Relaxed structures from a DFT study of the Σ19 (116)[1-10] symmetric tilt grain boundary in fcc Al

They can include metastable forms and reference structures, such as a clean host or a free molecule. Learned potentials proposed many of the starting structures, and made any amorphous part.

One form of the boundary (Al86), relaxed in r2SCAN:
86
Lattice="2.8246 0 0 0 17.4123 0 0 0 28.456" pbc="T T T"
Al 2.118 3.245 0.421
Al 0.706 13.271 0.474
Al 2.118 5.94 1.094
Al 0.706 16.062 1.106
Al 2.118 8.637 1.549
Al 0.706 1.386 1.934
Al 2.118 11.454 2.138
Al 2.118 14.292 2.675
Al 0.706 4.129 2.808
Al 2.118 16.895 3.394
Al 0.706 6.764 3.465
Al 0.706 9.544 3.678
Al 2.118 2.258 4.256
Al 0.706 12.672 4.264
Al 0.706 0.161 5.604
Al 2.118 4.959 5.604
Al 2.118 7.903 5.604
Al 2.118 10.756 5.604
Al 2.118 14.942 5.604
Al 0.706 12.672 6.945
Al 2.118 2.258 6.953
Al 0.706 9.544 7.531
Al 0.706 6.764 7.744
Al 2.118 16.895 7.814
Al 0.706 4.129 8.4
Al 2.118 14.292 8.533
Al 2.118 11.454 9.071
Al 0.706 1.386 9.275
Al 2.118 8.637 9.659
Al 2.118 5.94 10.114
Al 0.706 16.062 10.102
Al 0.706 13.271 10.735
Al 2.118 3.245 10.787
Al 0.706 10.527 11.311
Al 2.118 0.492 11.588
Al 0.706 7.776 11.878
Al 2.118 15.084 12.336
Al 0.706 5.063 12.431
Al 2.118 12.349 13.006
Al 0.706 2.328 13.1
Al 2.118 9.636 13.558
Al 0.706 16.921 13.848
Al 2.118 6.886 14.126
Al 0.706 14.168 14.649
Al 2.118 4.142 14.702
Al 2.118 1.351 15.334
Al 0.706 11.473 15.322
Al 0.706 8.775 15.777
Al 2.118 16.026 16.162
Al 0.706 5.958 16.366
Al 0.706 3.12 16.903
Al 2.118 13.283 17.036
Al 0.706 0.517 17.622
Al 2.118 10.648 17.692
Al 2.118 7.869 17.906
Al 2.118 4.741 18.492
Al 0.706 15.155 18.484
Al 0.706 2.47 19.832
Al 0.706 6.656 19.832
Al 0.706 9.509 19.832
Al 0.706 12.454 19.832
Al 2.118 17.251 19.832
Al 2.118 4.741 21.173
Al 0.706 15.155 21.181
Al 2.118 7.869 21.759
Al 0.706 0.517 22.042
Al 2.118 10.648 21.972
Al 2.118 13.283 22.628
Al 0.706 3.12 22.761
Al 0.706 5.958 23.299
Al 2.118 16.026 23.503
Al 0.706 8.775 23.887
Al 2.118 1.351 24.33
Al 0.706 11.473 24.342
Al 2.118 4.142 24.963
Al 0.706 14.168 25.015
Al 2.118 6.886 25.539
Al 0.706 16.921 25.816
Al 2.118 9.636 26.106
Al 0.706 2.328 26.564
Al 2.118 12.349 26.659
Al 0.706 5.063 27.234
Al 2.118 15.084 27.328
Al 0.706 7.776 27.786
Al 2.118 0.492 28.076
Al 0.706 10.527 28.354

One form of the boundary (Al88), relaxed in r2SCAN:
88
Lattice="2.8246 0 0 0 17.4123 0 0 0 29.1032" pbc="T T T"
Al 1.412 7.35 0.356
Al 0 0 0.663
Al 1.412 10.063 0.969
Al 0 2.777 1.36
Al 1.412 12.794 1.56
Al 0 5.548 2.026
Al 1.412 15.552 2.223
Al 0 8.261 2.648
Al 1.412 0.938 2.952
Al 0 10.993 3.247
Al 1.412 3.723 3.61
Al 0 13.666 3.805
Al 1.412 6.454 4.342
Al 0 16.454 4.464
Al 1.412 9.238 4.912
Al 0 1.945 5.226
Al 1.412 11.83 5.616
Al 0 4.558 5.916
Al 1.412 14.512 5.979
Al 1.412 0.123 6.608
Al 0 7.629 6.568
Al 1.412 2.735 7.939
Al 1.412 5.676 7.939
Al 1.412 9.946 7.939
Al 0 12.649 7.939
Al 0 15.603 7.939
Al 1.412 0.123 9.27
Al 0 7.629 9.31
Al 1.412 14.512 9.899
Al 0 4.558 9.961
Al 1.412 11.83 10.261
Al 0 1.945 10.651
Al 1.412 9.238 10.965
Al 0 16.454 11.414
Al 1.412 6.454 11.535
Al 0 13.666 12.073
Al 1.412 3.723 12.267
Al 0 10.993 12.631
Al 1.412 0.938 12.926
Al 0 8.261 13.23
Al 1.412 15.552 13.655
Al 0 5.548 13.852
Al 1.412 12.794 14.318
Al 0 2.777 14.517
Al 1.412 10.063 14.908
Al 0 0 15.215
Al 1.412 7.35 15.521
Al 0 14.635 15.912
Al 1.412 4.618 16.111
Al 0 11.864 16.577
Al 1.412 1.86 16.774
Al 0 9.151 17.199
Al 1.412 16.474 17.503
Al 0 6.419 17.798
Al 1.412 13.689 18.162
Al 0 3.746 18.356
Al 1.412 10.958 18.894
Al 0 0.958 19.016
Al 1.412 8.174 19.464
Al 0 15.468 19.778
Al 1.412 5.583 20.168
Al 1.412 2.901 20.531
Al 0 12.854 20.468
Al 0 9.784 21.119
Al 1.412 17.289 21.159
Al 0 1.809 22.49
Al 0 4.763 22.49
Al 1.412 7.466 22.49
Al 1.412 11.737 22.49
Al 1.412 14.677 22.49
Al 1.412 17.289 23.822
Al 0 9.784 23.861
Al 1.412 2.901 24.45
Al 0 12.854 24.513
Al 1.412 5.583 24.813
Al 0 15.468 25.203
Al 1.412 8.174 25.517
Al 0 0.958 25.965
Al 1.412 10.958 26.087
Al 0 3.746 26.625
Al 1.412 13.689 26.819
Al 0 6.419 27.182
Al 1.412 16.474 27.478
Al 0 9.151 27.781
Al 1.412 1.86 28.206
Al 0 11.864 28.403
Al 1.412 4.618 28.869
Al 0 14.635 29.069

One form of the boundary (Al84), relaxed in r2SCAN:
84
Lattice="2.8246 0 0 0 17.4123 0 0 0 27.8374" pbc="T T T"
Al 0.706 10.75 0.335
Al 2.118 3.443 0.559
Al 0.706 13.515 0.875
Al 2.118 6.173 1.266
Al 0.706 16.297 1.435
Al 2.118 8.926 2.046
Al 0.706 1.598 2.105
Al 2.118 11.647 2.58
Al 0.706 4.357 2.863
Al 2.118 14.508 3.057
Al 0.706 7.006 3.561
Al 2.118 17.195 3.715
Al 2.118 2.554 4.372
Al 0.706 9.79 4.445
Al 0.706 12.777 4.656
Al 0.706 15.361 5.37
Al 0.706 4.913 5.715
Al 2.118 7.531 5.834
Al 0.706 0.631 5.977
Al 2.118 11.405 6.412
Al 2.118 2.698 7.034
Al 0.706 9.337 7.469
Al 2.118 16.237 7.612
Al 0.706 13.619 7.731
Al 0.706 6.655 8.076
Al 0.706 4.071 8.79
Al 0.706 1.084 9.001
Al 2.118 11.26 9.074
Al 2.118 8.489 9.731
Al 0.706 15.712 9.885
Al 2.118 5.802 10.389
Al 0.706 13.063 10.582
Al 2.118 2.941 10.866
Al 0.706 10.304 11.341
Al 2.118 0.22 11.4
Al 0.706 7.59 12.011
Al 2.118 14.88 12.18
Al 0.706 4.809 12.571
Al 2.118 12.149 12.887
Al 0.706 2.044 13.111
Al 2.118 9.4 13.641
Al 0.706 16.718 13.724
Al 2.118 6.662 14.254
Al 0.706 13.969 14.478
Al 2.118 3.897 14.793
Al 0.706 11.239 15.185
Al 2.118 1.116 15.354
Al 0.706 8.486 15.964
Al 2.118 15.814 16.024
Al 0.706 5.766 16.499
Al 2.118 13.056 16.782
Al 0.706 2.904 16.976
Al 2.118 10.406 17.48
Al 0.706 0.217 17.634
Al 0.706 14.858 18.291
Al 2.118 7.623 18.364
Al 2.118 4.635 18.575
Al 2.118 2.051 19.289
Al 2.118 12.499 19.633
Al 0.706 9.881 19.753
Al 2.118 16.781 19.896
Al 0.706 6.008 20.331
Al 0.706 14.714 20.952
Al 2.118 8.075 21.387
Al 0.706 1.175 21.53
Al 2.118 3.793 21.65
Al 2.118 10.757 21.994
Al 2.118 13.341 22.709
Al 2.118 16.329 22.919
Al 0.706 6.152 22.993
Al 0.706 8.923 23.649
Al 2.118 1.7 23.804
Al 0.706 11.61 24.308
Al 2.118 4.35 24.501
Al 0.706 14.472 24.784
Al 2.118 7.108 25.259
Al 0.706 17.193 25.319
Al 2.118 9.822 25.93
Al 0.706 2.533 26.099
Al 2.118 12.603 26.49
Al 0.706 5.263 26.806
Al 2.118 15.368 27.03
Al 2.118 0.694 27.643
Al 0.706 8.012 27.559

One form of the boundary (Al84), relaxed in r2SCAN:
84
Lattice="2.8246 0 0 0 17.4123 0 0 0 27.3636" pbc="T T T"
Al 0 6.24 0.144
Al 1.412 13.444 0.154
Al 0 8.907 0.527
Al 0 11.454 1.345
Al 1.412 16.274 1.449
Al 1.412 1.799 1.786
Al 1.412 4.628 2.019
Al 1.412 7.344 2.324
Al 0 14.022 2.547
Al 0 9.501 3.239
Al 0 0.22 3.659
Al 1.412 11.82 3.722
Al 0 3.098 3.866
Al 0 5.886 4.18
Al 1.412 15.356 4.515
Al 1.412 8.075 5.181
Al 0 13.162 5.611
Al 1.412 1.671 5.762
Al 0 10.378 5.862
Al 1.412 4.455 6.014
Al 0 16.781 6.443
Al 0 6.65 7.109
Al 1.412 14.592 7.444
Al 1.412 11.804 7.758
Al 0 3.113 7.902
Al 1.412 8.926 7.965
Al 1.412 0.795 8.385
Al 1.412 5.316 9.077
Al 0 16.05 9.3
Al 0 13.334 9.605
Al 0 10.505 9.838
Al 0 7.568 10.175
Al 1.412 2.748 10.279
Al 1.412 0.201 11.097
Al 0 4.738 11.47
Al 1.412 14.946 11.48
Al 1.412 12.189 11.701
Al 1.412 9.403 11.965
Al 1.412 6.721 12.648
Al 0 1.985 12.658
Al 0 16.716 13.341
Al 0 13.929 13.605
Al 1.412 3.969 13.836
Al 0 11.172 13.826
Al 0 8.505 14.209
Al 0 5.958 15.026
Al 1.412 1.139 15.131
Al 1.412 15.614 15.468
Al 1.412 12.785 15.701
Al 1.412 10.069 16.005
Al 0 3.39 16.229
Al 0 7.911 16.921
Al 0 17.192 17.341
Al 1.412 5.593 17.404
Al 0 14.315 17.548
Al 0 11.527 17.862
Al 1.412 2.057 18.197
Al 1.412 9.338 18.863
Al 0 4.251 19.292
Al 1.412 15.741 19.444
Al 0 7.035 19.543
Al 1.412 12.957 19.695
Al 0 0.632 20.125
Al 0 10.763 20.791
Al 1.412 2.82 21.125
Al 1.412 5.608 21.44
Al 1.412 8.486 21.647
Al 0 14.299 21.584
Al 1.412 16.617 22.067
Al 1.412 12.096 22.759
Al 0 1.362 22.982
Al 0 4.078 23.287
Al 0 6.907 23.52
Al 0 9.845 23.857
Al 1.412 14.664 23.961
Al 1.412 17.211 24.779
Al 1.412 2.466 25.162
Al 0 12.675 25.152
Al 1.412 5.223 25.382
Al 1.412 8.01 25.647
Al 1.412 10.691 26.33
Al 0 15.427 26.339
Al 0 0.697 27.023
Al 0 3.483 27.287

One form of the boundary (Al86), relaxed in r2SCAN:
86
Lattice="2.8246 0 0 0 17.4123 0 0 0 28.5735" pbc="T T T"
Al 2.118 16.484 -0.001
Al 0.706 9.202 0.313
Al 2.118 1.824 0.629
Al 0.706 11.94 1.041
Al 2.118 4.573 1.239
Al 0.706 14.649 1.696
Al 2.118 7.375 1.846
Al 0.706 17.343 2.239
Al 2.118 10.109 2.631
Al 0.706 2.722 2.895
Al 0.706 5.612 3.431
Al 2.118 12.838 3.374
Al 2.118 15.461 4.048
Al 0.706 8.236 4.13
Al 2.118 0.764 4.426
Al 2.118 3.961 4.997
Al 0.706 11.088 4.962
Al 0.706 2.002 6.326
Al 0.706 6.279 6.326
Al 2.118 8.992 6.326
Al 2.118 13.488 6.326
Al 0.706 16.342 6.326
Al 2.118 3.961 7.655
Al 0.706 11.088 7.69
Al 2.118 0.764 8.225
Al 0.706 8.236 8.521
Al 2.118 15.461 8.603
Al 0.706 5.612 9.221
Al 2.118 12.838 9.278
Al 0.706 2.722 9.757
Al 2.118 10.109 10.021
Al 0.706 17.343 10.412
Al 2.118 7.375 10.806
Al 0.706 14.649 10.955
Al 2.118 4.573 11.413
Al 0.706 11.94 11.611
Al 2.118 1.824 12.023
Al 0.706 9.202 12.338
Al 2.118 16.484 12.653
Al 0.706 6.393 13.034
Al 2.118 13.758 13.253
Al 0.706 3.654 13.685
Al 2.118 11.019 13.905
Al 0.706 0.929 14.285
Al 2.118 8.21 14.6
Al 0.706 15.588 14.916
Al 2.118 5.473 15.328
Al 0.706 12.84 15.526
Al 2.118 2.763 15.983
Al 0.706 10.037 16.132
Al 2.118 0.069 16.526
Al 0.706 7.303 16.917
Al 2.118 14.69 17.182
Al 0.706 4.575 17.661
Al 2.118 11.8 17.717
Al 0.706 1.951 18.335
Al 2.118 9.177 18.417
Al 0.706 16.648 18.713
Al 2.118 6.325 19.249
Al 0.706 13.452 19.284
Al 2.118 1.07 20.613
Al 0.706 3.925 20.613
Al 0.706 8.421 20.613
Al 2.118 11.133 20.613
Al 2.118 15.41 20.613
Al 0.706 13.452 21.942
Al 2.118 6.325 21.977
Al 0.706 16.648 22.512
Al 2.118 9.177 22.808
Al 0.706 1.951 22.89
Al 2.118 11.8 23.508
Al 0.706 4.575 23.564
Al 2.118 14.69 24.044
Al 0.706 7.303 24.308
Al 2.118 0.069 24.699
Al 0.706 10.037 25.093
Al 2.118 2.763 25.242
Al 0.706 12.84 25.7
Al 2.118 5.473 25.898
Al 0.706 15.588 26.309
Al 2.118 8.21 26.625
Al 0.706 0.929 26.94
Al 2.118 11.019 27.32
Al 0.706 3.654 27.54
Al 2.118 13.758 27.972
Al 0.706 6.393 28.192

The cleaved cell (Al84), relaxed in r2SCAN:
84
Lattice="2.8246 0 0 0 17.4123 0 0 0 40.8374" pbc="T T F"
Al 2.12 11.795 6.294
Al 0.708 9.492 7.232
Al 2.12 16.291 7.573
Al 0.708 6.699 7.789
Al 0.708 13.757 7.79
Al 0.708 3.898 8.388
Al 0.708 1.056 8.899
Al 2.12 11.283 8.943
Al 2.12 8.49 9.499
Al 0.708 15.717 9.864
Al 2.12 5.729 10.067
Al 0.708 13.044 10.504
Al 2.12 2.954 10.642
Al 0.708 10.279 11.17
Al 2.12 0.248 11.288
Al 0.708 7.553 11.749
Al 2.12 14.865 12.087
Al 0.708 4.813 12.312
Al 2.12 12.118 12.738
Al 0.708 2.067 12.924
Al 2.12 9.356 13.42
Al 0.708 16.724 13.576
Al 2.12 6.635 14.023
Al 0.708 13.931 14.343
Al 2.12 3.894 14.569
Al 0.708 11.182 15.003
Al 2.12 1.115 15.162
Al 0.708 8.455 15.743
Al 2.12 15.786 15.852
Al 0.708 5.741 16.257
Al 2.12 13.013 16.607
Al 0.708 2.895 16.755
Al 2.12 10.365 17.273
Al 0.708 0.208 17.434
Al 2.12 7.604 18.125
Al 0.708 14.829 18.102
Al 2.12 4.623 18.341
Al 2.12 2.043 19.065
Al 2.12 12.494 19.427
Al 0.708 9.873 19.539
Al 2.12 16.767 19.683
Al 0.708 6.005 20.079
Al 0.708 14.711 20.759
Al 2.12 8.061 21.155
Al 0.708 1.167 21.299
Al 2.12 3.787 21.411
Al 2.12 10.749 21.773
Al 2.12 13.329 22.496
Al 0.708 6.123 22.736
Al 2.12 16.31 22.712
Al 0.708 8.914 23.403
Al 2.12 1.659 23.565
Al 0.708 11.601 24.083
Al 2.12 4.306 24.23
Al 0.708 14.447 24.581
Al 2.12 7.08 24.985
Al 0.708 17.162 25.094
Al 2.12 9.821 25.675
Al 0.708 2.476 25.834
Al 2.12 12.6 26.268
Al 0.708 5.225 26.495
Al 2.12 15.342 26.815
Al 0.708 8.017 27.261
Al 2.12 0.649 27.417
Al 0.708 10.773 27.914
Al 2.12 3.412 28.099
Al 0.708 13.519 28.526
Al 2.12 6.159 28.75
Al 0.708 16.259 29.089
Al 2.12 8.954 29.55
Al 0.708 1.573 29.668
Al 2.12 11.661 30.196
Al 0.708 4.338 30.334
Al 2.12 14.435 30.771
Al 0.708 7.011 30.973
Al 2.12 17.196 31.339
Al 2.12 2.577 31.894
Al 0.708 9.762 31.938
Al 0.708 12.604 32.449
Al 0.708 5.05 33.048
Al 0.708 15.405 33.049
Al 2.12 7.585 33.264
Al 0.708 0.786 33.605
Al 2.12 3.088 34.543

The cleaved cell (Al84), relaxed in r2SCAN:
84
Lattice="2.8246 0 0 0 17.4123 0 0 0 40.8374" pbc="T T F"
Al 0.708 17.394 6.535
Al 0.708 14.621 6.657
Al 2.12 12.126 7.332
Al 2.12 1.914 7.953
Al 0.708 9.712 8.245
Al 2.12 16.266 8.67
Al 0.708 6.802 8.822
Al 0.708 13.731 9.181
Al 0.708 3.943 9.335
Al 2.12 11.362 10.041
Al 0.708 1.021 10.152
Al 2.12 8.573 10.518
Al 0.708 15.764 11.012
Al 2.12 5.785 11.07
Al 2.12 3.013 11.665
Al 0.708 13.055 11.746
Al 0.708 10.308 12.26
Al 2.12 0.279 12.468
Al 0.708 7.575 12.761
Al 2.12 14.895 13.241
Al 0.708 4.84 13.347
Al 2.12 12.099 13.912
Al 0.708 2.113 14
Al 2.12 9.363 14.507
Al 0.708 16.745 14.721
Al 2.12 6.659 15.051
Al 0.708 13.948 15.483
Al 2.12 3.935 15.622
Al 0.708 11.189 16.138
Al 2.12 1.16 16.252
Al 0.708 8.47 16.821
Al 2.12 15.826 16.975
Al 0.708 5.774 17.306
Al 2.12 13.04 17.745
Al 0.708 2.944 17.83
Al 2.12 10.387 18.388
Al 0.708 0.264 18.523
Al 2.12 7.635 19.219
Al 0.708 14.879 19.213
Al 2.12 4.681 19.4
Al 2.12 2.103 20.135
Al 0.708 9.896 20.646
Al 2.12 12.526 20.58
Al 2.12 16.828 20.781
Al 0.708 6.038 21.157
Al 0.708 14.767 21.865
Al 2.12 8.091 22.257
Al 0.708 1.236 22.371
Al 2.12 3.826 22.485
Al 2.12 10.772 22.879
Al 2.12 13.358 23.585
Al 0.708 6.143 23.814
Al 2.12 16.335 23.82
Al 0.708 8.935 24.497
Al 2.12 1.665 24.651
Al 0.708 11.644 25.184
Al 2.12 4.309 25.295
Al 0.708 14.479 25.686
Al 2.12 7.1 26.048
Al 0.708 17.18 26.211
Al 2.12 9.849 26.742
Al 0.708 2.48 26.904
Al 2.12 12.653 27.379
Al 0.708 5.231 27.555
Al 2.12 15.383 27.946
Al 0.708 8.047 28.319
Al 2.12 0.678 28.56
Al 0.708 10.808 28.963
Al 2.12 3.417 29.151
Al 0.708 13.573 29.659
Al 2.12 6.166 29.778
Al 0.708 16.293 30.244
Al 2.12 8.961 30.581
Al 0.708 1.608 30.821
Al 2.12 11.656 31.22
Al 0.708 4.327 31.364
Al 0.708 7.009 31.997
Al 2.12 14.48 31.994
Al 2.12 17.281 32.536
Al 0.708 9.731 32.968
Al 2.12 2.676 33.15
Al 0.708 12.52 33.449
Al 0.708 5.063 33.998
Al 2.12 7.57 34.302
